Relaxed structures: R-3m Sb(0001) on P4/nmm SnO(001)

7 cells of Sb(0001) on 8 of SnO(001), with [10-10] along [100]; the film is strained by +1.3% and +0.2% in the plane and −1.0% along its normal. The learned potential PET-MAD placed the film on the substrate, for up to three pairs of terminations. DFT then relaxed up to 6 Å on each side of the interface, with the rest of the substrate held and the rest of the film rigid, and the same atoms of each slab alone.

The interface (O80Sb56Sn80), relaxed in r2SCAN+rVV10:
216
Lattice="-7.5945 0 0 -3.7972 -15.1889 0 0 0 50.4" pbc="T T F"
Sn -7.599 -13.288 6.609
Sn -3.802 -13.288 6.609
Sn -7.599 -9.491 6.609
Sn -3.802 -9.491 6.609
Sn -7.599 -5.693 6.609
Sn -3.802 -5.693 6.609
Sn -7.599 -1.896 6.609
Sn -3.802 -1.896 6.609
O -7.6 -15.185 7.771
O -3.803 -15.185 7.771
O -9.499 -13.287 7.771
O -5.702 -13.287 7.771
O -7.6 -11.388 7.771
O -3.803 -11.388 7.771
O -9.499 -9.49 7.771
O -5.702 -9.49 7.771
O -7.6 -7.591 7.771
O -3.803 -7.591 7.771
O -5.702 -5.693 7.771
O -1.905 -5.693 7.771
O -7.6 -3.794 7.771
O -3.803 -3.794 7.771
O -5.702 -1.895 7.771
O -1.905 -1.895 7.771
Sn -9.497 -15.186 8.923
Sn -5.7 -15.186 8.923
Sn -9.497 -11.388 8.923
Sn -5.7 -11.388 8.923
Sn -5.7 -7.591 8.923
Sn -1.903 -7.591 8.923
Sn -5.7 -3.794 8.923
Sn -1.903 -3.794 8.923
Sn -7.594 -13.29 11.514
Sn -3.797 -13.29 11.514
Sn -7.594 -9.493 11.514
Sn -3.797 -9.493 11.514
Sn -7.594 -5.696 11.514
Sn -3.797 -5.696 11.514
Sn -7.594 -1.899 11.514
Sn -3.797 -1.899 11.514
O -9.493 -13.29 12.666
O -5.696 -13.29 12.666
O -7.594 -11.392 12.666
O -3.797 -11.392 12.666
O -9.493 -9.493 12.666
O -5.696 -9.493 12.666
O -7.594 -7.594 12.666
O -3.797 -7.594 12.666
O -5.696 -5.696 12.666
O -1.899 -5.696 12.666
O -7.594 -3.797 12.666
O -3.797 -3.797 12.666
O -5.696 -1.899 12.666
O -1.899 -1.899 12.666
O -3.797 0 12.666
O 0 0 12.666
Sn -9.493 -11.392 13.818
Sn -5.696 -11.392 13.818
Sn -5.696 -7.594 13.818
Sn -1.899 -7.594 13.818
Sn -5.696 -3.797 13.818
Sn -1.899 -3.797 13.818
Sn -5.696 0 13.818
Sn -1.899 0 13.818
Sn -7.594 -13.29 16.285
Sn -3.797 -13.29 16.285
Sn -7.594 -9.493 16.285
Sn -3.797 -9.493 16.285
Sn -7.594 -5.696 16.285
Sn -3.797 -5.696 16.285
Sn -7.594 -1.899 16.285
Sn -3.797 -1.899 16.285
O -9.493 -13.29 17.437
O -5.696 -13.29 17.437
O -7.594 -11.392 17.437
O -3.797 -11.392 17.437
O -9.493 -9.493 17.437
O -5.696 -9.493 17.437
O -7.594 -7.594 17.437
O -3.797 -7.594 17.437
O -5.696 -5.696 17.437
O -1.899 -5.696 17.437
O -7.594 -3.797 17.437
O -3.797 -3.797 17.437
O -5.696 -1.899 17.437
O -1.899 -1.899 17.437
O -3.797 0 17.437
O 0 0 17.437
Sn -9.493 -11.392 18.589
Sn -5.696 -11.392 18.589
Sn -5.696 -7.594 18.589
Sn -1.899 -7.594 18.589
Sn -5.696 -3.797 18.589
Sn -1.899 -3.797 18.589
Sn -5.696 0 18.589
Sn -1.899 0 18.589
Sn -7.594 -13.29 21.056
Sn -3.797 -13.29 21.056
Sn -7.594 -9.493 21.056
Sn -3.797 -9.493 21.056
Sn -7.594 -5.696 21.056
Sn -3.797 -5.696 21.056
Sn -7.594 -1.899 21.056
Sn -3.797 -1.899 21.056
O -9.493 -13.29 22.208
O -5.696 -13.29 22.208
O -7.594 -11.392 22.208
O -3.797 -11.392 22.208
O -9.493 -9.493 22.208
O -5.696 -9.493 22.208
O -7.594 -7.594 22.208
O -3.797 -7.594 22.208
O -5.696 -5.696 22.208
O -1.899 -5.696 22.208
O -7.594 -3.797 22.208
O -3.797 -3.797 22.208
O -5.696 -1.899 22.208
O -1.899 -1.899 22.208
O -3.797 0 22.208
O 0 0 22.208
Sn -9.493 -11.392 23.359
Sn -5.696 -11.392 23.359
Sn -5.696 -7.594 23.359
Sn -1.899 -7.594 23.359
Sn -5.696 -3.797 23.359
Sn -1.899 -3.797 23.359
Sn -5.696 0 23.359
Sn -1.899 0 23.359
Sn -7.598 -13.307 25.848
Sn -7.604 -9.501 25.824
Sn -7.606 -5.694 25.82
Sn -7.599 -1.888 25.84
Sn -3.797 -13.275 25.869
Sn -3.794 -9.484 25.891
Sn -3.794 -5.703 25.895
Sn -3.795 -1.916 25.881
O -7.608 -7.597 26.93
O -7.604 -3.794 26.945
O -3.799 -15.18 26.992
O -9.491 -13.294 27.011
O -5.703 -13.287 27.003
O -7.603 -11.401 26.958
O -3.797 -11.382 27.042
O -9.483 -9.495 27.02
O -5.712 -9.491 26.991
O -5.715 -5.699 26.99
O -1.887 -5.697 27.022
O -5.706 -1.905 26.999
O -1.892 -1.898 27.016
O -3.796 -0.011 27.013
O -3.797 -7.594 27.068
O -3.796 -3.808 27.056
Sn -5.687 -15.182 28.161
Sn -9.464 -11.398 28.165
Sn -5.73 -11.386 28.154
Sn -9.447 -7.597 28.168
Sn -5.755 -7.595 28.152
Sn -5.742 -3.805 28.154
Sn -1.86 -3.795 28.167
Sn -5.702 -0.01 28.158
Sb -7.619 -14.15 31.107
Sb -3.836 -12.077 31.127
Sb -7.598 -9.832 31.079
Sb -3.85 -7.701 31.142
Sb -7.594 -5.536 31.075
Sb -3.843 -3.314 31.133
Sb -7.61 -1.23 31.097
Sb -10.152 -14.239 32.609
Sb -6.367 -11.996 32.622
Sb -2.542 -9.882 32.587
Sb -6.379 -7.684 32.635
Sb -2.541 -5.508 32.58
Sb -6.372 -3.377 32.629
Sb -2.551 -1.144 32.6
Sb -5.1 -14.207 34.865
Sb -8.898 -12.034 34.864
Sb -5.098 -9.866 34.866
Sb -8.899 -7.695 34.864
Sb -5.098 -5.526 34.866
Sb -1.304 -3.358 34.864
Sb -5.099 -1.185 34.866
Sb -7.635 -14.205 36.362
Sb -3.838 -12.035 36.362
Sb -7.635 -9.865 36.362
Sb -3.838 -7.695 36.362
Sb -7.635 -5.525 36.362
Sb -3.838 -3.356 36.362
Sb -7.635 -1.186 36.362
Sb -10.166 -14.205 38.601
Sb -6.369 -12.035 38.601
Sb -2.572 -9.865 38.601
Sb -6.369 -7.695 38.601
Sb -2.572 -5.525 38.601
Sb -6.369 -3.356 38.601
Sb -2.572 -1.186 38.601
Sb -5.098 -14.208 40.074
Sb -8.895 -12.038 40.074
Sb -5.098 -9.868 40.074
Sb -8.895 -7.698 40.074
Sb -5.098 -5.528 40.074
Sb -1.301 -3.358 40.074
Sb -5.098 -1.188 40.074
Sb -7.615 -14.203 42.382
Sb -3.817 -12.034 42.382
Sb -7.615 -9.864 42.382
Sb -3.817 -7.694 42.382
Sb -7.615 -5.524 42.382
Sb -3.818 -3.354 42.382
Sb -7.615 -1.184 42.382
Sb -10.137 -14.205 43.867
Sb -6.34 -12.036 43.867
Sb -2.543 -9.866 43.867
Sb -6.34 -7.696 43.867
Sb -2.543 -5.526 43.867
Sb -6.34 -3.356 43.867
Sb -2.543 -1.186 43.867

The strained slab of R-3m Sb(0001) alone (Sb56), relaxed in r2SCAN+rVV10:
56
Lattice="-7.5945 0 0 -3.7972 -15.1889 0 0 0 25.92" pbc="T T F"
Sb -7.647 -14.198 6.565
Sb -3.85 -12.028 6.567
Sb -7.647 -9.858 6.562
Sb -3.851 -7.69 6.564
Sb -7.648 -5.519 6.564
Sb -3.85 -3.35 6.565
Sb -7.647 -1.18 6.567
Sb -10.185 -14.197 8.071
Sb -6.389 -12.027 8.071
Sb -2.589 -9.857 8.071
Sb -6.388 -7.688 8.07
Sb -2.591 -5.52 8.071
Sb -6.387 -3.349 8.071
Sb -2.591 -1.178 8.071
Sb -5.1 -14.202 10.351
Sb -8.897 -12.032 10.351
Sb -5.1 -9.863 10.351
Sb -8.897 -7.693 10.352
Sb -5.1 -5.523 10.351
Sb -1.303 -3.353 10.351
Sb -5.1 -1.183 10.351
Sb -7.637 -14.202 11.846
Sb -3.84 -12.032 11.846
Sb -7.637 -9.862 11.846
Sb -3.84 -7.692 11.846
Sb -7.637 -5.522 11.846
Sb -3.84 -3.353 11.846
Sb -7.637 -1.183 11.846
Sb -10.169 -14.202 14.085
Sb -6.371 -12.032 14.085
Sb -2.574 -9.862 14.085
Sb -6.371 -7.692 14.085
Sb -2.574 -5.522 14.085
Sb -6.371 -3.353 14.085
Sb -2.574 -1.183 14.085
Sb -5.1 -14.205 15.558
Sb -8.898 -12.035 15.558
Sb -5.1 -9.865 15.558
Sb -8.898 -7.695 15.558
Sb -5.1 -5.525 15.558
Sb -1.303 -3.356 15.558
Sb -5.1 -1.186 15.558
Sb -7.617 -14.2 17.866
Sb -3.82 -12.031 17.866
Sb -7.617 -9.861 17.866
Sb -3.82 -7.691 17.866
Sb -7.617 -5.521 17.866
Sb -3.82 -3.351 17.866
Sb -7.617 -1.181 17.866
Sb -10.139 -14.203 19.351
Sb -6.342 -12.033 19.351
Sb -2.545 -9.863 19.351
Sb -6.342 -7.693 19.351
Sb -2.545 -5.523 19.351
Sb -6.342 -3.353 19.351
Sb -2.545 -1.184 19.351
